Relaxed structures: amorphous Fe67Nb20Co13

A learned potential made each cell by melting and quenching, and DFT then relaxed it at 0 K.

A cell of the glass, with its volume free (Co13Fe65Nb19), relaxed in r2SCAN:
97
Lattice="10.8034 0 0 0 10.8034 0 0 0 10.8034" pbc="T T T"
Nb 9.792 5.548 0.129
Fe 1.905 6.212 0.137
Fe 8.631 1.181 0.234
Nb 10.522 9.896 0.21
Co 4.525 1.033 0.343
Fe 1.046 3.859 0.322
Fe 2.784 2.318 0.353
Fe 0.48 1.51 0.491
Fe 6.443 10.554 0.589
Fe 4.161 9.612 0.734
Fe 1.891 8.635 0.926
Fe 3.935 7.3 1.235
Fe 8.345 9.4 1.262
Co 5.791 5.885 1.362
Nb 6.299 2.451 1.542
Nb 3.531 4.597 1.513
Co 2.126 0.226 1.6
Fe 7.995 7.028 1.563
Fe 10.508 7.532 1.645
Fe 7.649 4.655 1.707
Nb 9.593 3.047 1.818
Fe 0.857 4.998 2.284
Nb 6.063 8.51 2.505
Fe 7.582 0.427 2.608
Fe 10.138 0.409 2.596
Fe 5.106 0.084 2.741
Fe 1.355 2.663 2.671
Co 0.697 9.293 2.949
Co 3.342 9.314 3.014
Nb 3.779 2.126 3.139
Nb 2.104 6.977 3.085
Nb 9.567 5.708 3.39
Fe 4.617 6.513 3.499
Fe 5.52 4.138 3.55
Co 7.029 5.959 3.683
Fe 7.951 3.197 3.759
Nb 8.774 8.737 3.775
Fe 1.716 0.449 3.956
Fe 3.151 4.469 4.175
Fe 6.184 1.789 4.383
Co 6.395 10.12 4.647
Fe 8.432 0.585 4.728
Nb 10.517 2.049 4.709
Fe 0.909 4.528 4.729
Fe 0.287 7.426 4.674
Fe 4.253 8.401 5.105
Fe 2.047 9.131 5.123
Fe 10.567 10.075 5.178
Nb 4.078 0.329 5.447
Fe 2.255 2.451 5.384
Fe 9.472 4.236 5.4
Nb 6.592 7.607 5.479
Fe 6.759 4.494 5.748
Fe 4.613 5.648 5.747
Co 2.445 6.541 5.7
Fe 4.64 3.046 5.863
Fe 8.475 6.165 6.1
Fe 8.081 2.584 6.177
Fe 9.629 8.068 6.339
Fe 8.022 9.712 6.398
Fe 0.237 5.784 6.642
Nb 1.336 0.56 6.88
Fe 9.469 0.671 6.909
Fe 6.495 1.025 6.916
Co 2.309 4.136 6.973
Fe 5.699 9.676 7.009
Fe 10.666 3.033 7.233
Nb 1.346 8.31 7.419
Co 3.253 9.909 7.508
Nb 4.568 7.57 7.675
Fe 6.553 5.823 7.826
Co 4.487 4.685 7.86
Fe 6.419 3.364 8.047
Fe 8.792 4.539 8.059
Fe 7.47 7.988 8.061
Nb 3.97 1.842 8.285
Fe 2.491 6.179 8.26
Fe 10.056 9.354 8.299
Fe 9.641 6.765 8.416
Fe 8.388 2.051 8.502
Fe 0.606 4.919 8.897
Fe 1.471 2.447 9.002
Fe 10.459 0.833 9.053
Nb 7.849 10.309 9.128
Fe 5.022 10.077 9.261
Fe 2.952 4.218 9.62
Fe 6.269 1.548 9.654
Fe 3.233 8.157 9.733
Nb 2.239 10.657 9.721
Fe 10.017 3.082 9.829
Co 0.577 7.729 9.799
Fe 4.569 6.051 9.981
Fe 7.232 5.924 10.119
Co 5.269 3.752 10.171
Fe 8.795 7.987 10.238
Fe 7.715 3.545 10.36
Fe 6.119 8.112 10.483

A cell of the glass, with its volume free (Co13Fe69Nb21), relaxed in r2SCAN:
103
Lattice="11.0358 0 0 0 11.0358 0 0 0 11.0358" pbc="T T T"
Fe 1.375 6.079 0.161
Fe 7.216 9.478 0.525
Co 5.102 0.341 0.588
Nb 10.044 4.062 0.578
Fe 3.187 1.616 0.665
Fe 1.275 3.033 0.732
Fe 5.718 4.803 0.713
Fe 10.134 1.305 1.005
Fe 8.063 5.755 1.137
Fe 3.111 10.218 1.079
Nb 7.54 0.685 1.365
Fe 9.778 9.81 1.417
Fe 5.626 7.074 1.52
Co 3.317 7.824 1.501
Fe 1.154 8.913 1.622
Fe 7.757 3.288 1.745
Nb 10.381 7.005 1.836
Nb 3.279 5.126 1.925
Fe 7.867 7.833 2.177
Nb 5.212 2.856 2.348
Fe 1.166 0.375 2.459
Co 0.724 4.843 2.52
Nb 5.43 9.476 2.487
Fe 4.068 0.616 2.909
Fe 10.845 2.683 2.858
Fe 9.28 4.898 3.113
Fe 6.499 5.438 3.106
Co 1.646 7.111 3.104
Fe 9.625 0.538 3.165
Nb 2.379 2.683 3.321
Fe 7.935 9.846 3.495
Fe 6.88 1.197 3.75
Nb 2.868 9.427 3.763
Nb 4.176 6.915 3.927
Fe 8.818 2.663 4.02
Nb 10.924 9.346 3.992
Fe 6.569 7.749 4.209
Fe 9.091 7.834 4.226
Fe 4.4 4.355 4.384
Fe 2.142 5.235 4.47
Fe 10.977 6.335 4.528
Fe 6.737 3.671 4.667
Fe 4.697 2 4.88
Fe 0.064 3.959 4.962
Fe 2.837 0.668 5.076
Nb 5.636 10.446 5.182
Fe 8.567 0.293 5.31
Nb 0.203 1.357 5.314
Nb 8.497 5.755 5.428
Fe 5.997 5.873 5.722
Fe 2.486 3.252 5.827
Nb 1.945 7.683 5.936
Fe 4.762 8.14 5.988
Fe 1.168 10.149 5.97
Fe 6.943 1.789 6.114
Nb 9.037 3.137 6.44
Nb 7.736 8.566 6.442
Co 3.63 5.743 6.458
Fe 10.402 7.742 6.493
Co 3.328 9.996 6.73
Fe 9.984 10.198 6.784
Nb 5.104 3.55 6.862
Fe 1.282 5.294 6.85
Co 2.781 1.462 7.297
Fe 5.094 0.818 7.353
Co 10.146 5.347 7.394
Co 0.538 2.954 7.496
Fe 7.541 10.921 7.616
Fe 7.296 4.771 7.702
Co 9.447 1.235 7.95
Fe 5.437 9.52 7.853
Fe 0.714 0.513 8.038
Fe 2.925 3.828 8.15
Nb 5.553 6.804 8.122
Fe 3.32 8.131 8.213
Fe 8.489 6.79 8.265
Co 1.141 9.252 8.29
Fe 6.973 2.402 8.536
Fe 0.638 6.976 8.705
Fe 9.771 8.834 8.65
Fe 9.41 3.714 8.869
Co 2.765 5.966 8.883
Fe 7.346 8.878 9.128
Fe 4.443 2.111 9.257
Fe 5.283 4.502 9.332
Nb 3.392 10.749 9.288
Fe 0.817 4.409 9.409
Fe 2.021 2.065 9.545
Fe 6.37 0.181 9.697
Fe 10.756 2.016 9.843
Fe 9.092 10.752 10.026
Fe 9.835 6 10.056
Fe 7.611 4.345 10.247
Fe 8.43 2.053 10.428
Fe 6.803 6.685 10.355
Fe 2.312 8.359 10.415
Nb 4.989 8.824 10.531
Co 11.022 8.394 10.618
Fe 3.324 3.941 10.689
Fe 4.115 6.385 10.667
Nb 0.879 10.876 10.8
Fe 6.028 2.512 10.934
Fe 8.796 7.971 10.855

A cell of the glass, with its volume free (Co13Fe65Nb19), relaxed in r2SCAN:
97
Lattice="10.7988 0 0 0 10.7988 0 0 0 10.7988" pbc="T T T"
Fe 5.737 0.275 0.167
Fe 5.335 8.614 0.27
Fe 7.475 7.155 0.449
Fe 1.595 0.497 0.606
Fe 8.35 1.96 0.641
Fe 7.858 10.169 0.651
Co 6.37 4.672 1.079
Fe 0.038 2.287 1.291
Fe 1.077 4.539 1.378
Fe 10.209 10.643 1.433
Fe 4.93 2.663 1.456
Fe 2.532 2.577 1.61
Fe 3.419 5.186 1.556
Nb 9.161 4.586 1.668
Fe 1.211 6.899 1.686
Fe 5.36 6.576 1.842
Nb 9.422 8.051 1.802
Fe 3.885 0.165 1.851
Fe 3.636 8.252 2.078
Fe 1.637 9.478 2.096
Fe 6.483 0.749 2.439
Co 7.125 3.006 2.493
Nb 6.447 8.834 2.477
Co 9.236 1.907 3.026
Fe 7.572 6.226 3.017
Co 8.516 10.482 3.063
Nb 1.075 1.003 3.415
Fe 0.296 3.695 3.489
Fe 4.606 1.689 3.631
Nb 5.403 4.482 3.583
Fe 3.544 6.435 3.628
Co 10.589 9.184 3.579
Fe 2.922 3.709 3.719
Fe 10.112 6.229 3.665
Fe 1.686 7.917 3.849
Fe 8.561 4.078 4.226
Fe 8.411 8.209 4.239
Nb 3.953 9.744 4.193
Fe 1.538 5.648 4.602
Fe 6.716 10.003 4.748
Nb 5.712 7.276 4.767
Nb 7.236 1.897 4.919
Fe 2.853 1.264 5.22
Fe 10.154 2.289 5.249
Fe 1.413 9.902 5.229
Nb 9.428 10.442 5.41
Fe 4.544 3.024 5.717
Co 1.717 3.353 5.715
Fe 10.428 4.771 5.722
Fe 3.739 5.272 5.84
Co 6.308 4.552 5.852
Nb 8.22 6.129 5.88
Nb 10.632 7.668 5.915
Fe 5.044 0.661 6.021
Nb 3.002 7.67 6.177
Fe 7.671 8.446 6.537
Co 8.549 3.542 6.618
Fe 5.304 9.132 6.632
Fe 0.956 0.978 6.71
Fe 3.088 10.174 6.994
Fe 7.123 10.777 7.002
Fe 1.239 5.841 7.151
Fe 9.111 1.317 7.298
Co 5.744 6.802 7.312
Fe 6.449 2.332 7.428
Co 0.622 9.636 7.545
Nb 0.241 3.124 7.818
Nb 3.473 1.946 7.895
Fe 2.595 4.134 7.925
Fe 4.906 4.282 7.9
Fe 7.158 4.828 8.044
Fe 9.168 9.666 7.968
Fe 9.657 5.21 8.257
Fe 3.511 6.215 8.341
Co 5.062 0.151 8.602
Fe 10.512 7.525 8.59
Fe 2.003 8.099 8.633
Fe 8.137 6.988 8.659
Fe 4.275 8.513 8.735
Fe 8.495 2.893 8.961
Nb 6.764 8.966 9.048
Fe 2.062 0.001 9.054
Fe 7.592 0.644 9.274
Nb 10.27 0.73 9.735
Nb 1.324 5.569 9.807
Nb 5.982 2.819 9.875
Nb 5.588 6.089 9.884
Fe 1.628 2.651 10.049
Co 9.248 8.872 10.132
Fe 3.648 4.074 10.21
Fe 8.011 4.866 10.233
Fe 10.254 3.73 10.293
Fe 3.685 1.388 10.454
Fe 0.802 8.827 10.617
Fe 9.93 6.408 10.656
Co 3.291 9.674 10.669
Fe 3.205 7.159 10.767

A cell of the glass, with its volume free (Co13Fe69Nb21), relaxed in r2SCAN:
103
Lattice="11.0308 0 0 0 11.0308 0 0 0 11.0308" pbc="T T T"
Fe 9.383 9.93 0.021
Fe 5.637 1.814 0.263
Fe 3.275 2.852 0.303
Fe 1.243 4.263 0.384
Nb 7.189 8.091 0.374
Fe 2.202 6.966 0.492
Fe 4.388 8.243 0.497
Fe 10.784 6.27 0.984
Nb 9.228 1.456 1.125
Fe 1.185 1.684 1.135
Nb 2.254 9.919 1.077
Fe 7.308 3.568 1.225
Fe 3.495 5.121 1.269
Nb 5.456 10.424 1.301
Co 8.556 5.751 1.553
Co 9.566 8.188 1.588
Fe 3.663 1.124 1.779
Fe 10.52 3.875 1.852
Nb 5.924 5.816 1.93
Fe 8.134 10.059 2.106
Fe 4.79 3.207 2.189
Co 0.726 8.061 2.244
Co 10.861 10.505 2.168
Fe 6.802 1.378 2.561
Fe 5.781 8.487 2.654
Nb 3.613 7.515 2.819
Fe 2.223 3.157 2.894
Nb 1.492 5.753 2.948
Fe 7.835 7.589 3.027
Co 3.762 10.027 3.139
Fe 10.895 1.872 3.237
Fe 1.914 0.628 3.404
Fe 9.857 6.264 3.447
Nb 8.628 3.376 3.49
Co 8.954 0.563 3.738
Fe 4.107 5.043 3.71
Fe 9.836 9.121 3.916
Fe 6.051 3.352 4.123
Nb 4.765 0.95 4.235
Fe 7.361 5.493 4.166
Nb 1.562 9.095 4.228
Fe 0.04 4.118 4.258
Nb 6.976 9.856 4.33
Fe 5.836 7.175 4.745
Fe 10.972 0.161 4.932
Fe 7.291 1.476 5.106
Fe 3.682 2.905 5.098
Fe 1.332 2.197 5.282
Fe 2.187 4.632 5.302
Fe 3.25 6.766 5.273
Co 8.497 7.716 5.294
Nb 4.364 9.16 5.357
Fe 9.698 2.296 5.637
Fe 9.296 5.081 5.609
Nb 0.254 6.841 5.571
Fe 5.28 4.924 5.792
Co 7.509 3.721 6.037
Fe 2.229 10.896 5.99
Fe 5.83 0.107 6.475
Fe 0.117 9.462 6.525
Nb 8.765 10.64 6.526
Fe 0.201 4.021 6.636
Fe 7.291 6.29 6.599
Fe 5.39 2.51 6.715
Fe 2.376 8.422 6.851
Fe 6.658 8.84 6.975
Fe 2.422 3.112 7.399
Fe 7.738 1.857 7.506
Nb 4.836 7.067 7.514
Fe 9.117 8.149 7.474
Fe 3.57 1.014 7.593
Nb 1.9 5.921 7.608
Nb 0.142 1.31 7.666
Fe 4.158 4.643 7.823
Co 4.236 9.767 7.866
Nb 9.676 5.77 8.083
Fe 9.4 3.291 8.209
Nb 6.62 4.448 8.331
Co 0.433 7.911 8.278
Nb 1.845 10.168 8.723
Fe 10.258 9.859 8.804
Nb 6.014 0.563 8.925
Fe 7.226 7.136 8.869
Fe 0.67 3.964 8.985
Co 4.41 2.629 9.143
Fe 7.844 9.545 9.099
Fe 9.003 0.771 9.303
Fe 3.02 7.967 9.466
Fe 1.971 1.936 9.592
Co 5.54 8.984 9.591
Fe 3.005 4.875 9.827
Fe 0.686 6.229 9.856
Fe 7.677 2.733 10.004
Fe 5.06 6.432 10.148
Fe 9.446 7.488 10.107
Co 3.646 0.378 10.308
Fe 10.61 2.432 10.337
Fe 0.319 0.21 10.522
Fe 9.636 4.576 10.6
Fe 7.416 5.455 10.556
Fe 5.34 4.121 10.774
Fe 0.447 8.625 10.828
Fe 7.385 0.12 11.01
